Relaxed crystal structures

Mg2Pd (Fd-3m), relaxed in r2SCAN:
{"group": "Fd-3m", "origin": 2, "cell": {"a": 12.027}, "sites": [["Mg", "16c", 0, 0, 0], ["Mg", "48f", 0.4307, 0.125, 0.125], ["Pd", "32e", 0.2164, 0.2164, 0.2164]]}

MgPd (P4/mmm), no spin, relaxed in r2SCAN:
{"group": "P4/mmm", "cell": {"a": 3.051, "c": 3.368}, "sites": [["Mg", "1a", 0, 0, 0], ["Pd", "1d", 0.5, 0.5, 0.5]]}

MgPd (P4/mmm), relaxed in revTPSS:
{"group": "P4/mmm", "cell": {"a": 3.024, "c": 3.41}, "sites": [["Mg", "1a", 0, 0, 0], ["Pd", "1d", 0.5, 0.5, 0.5]]}
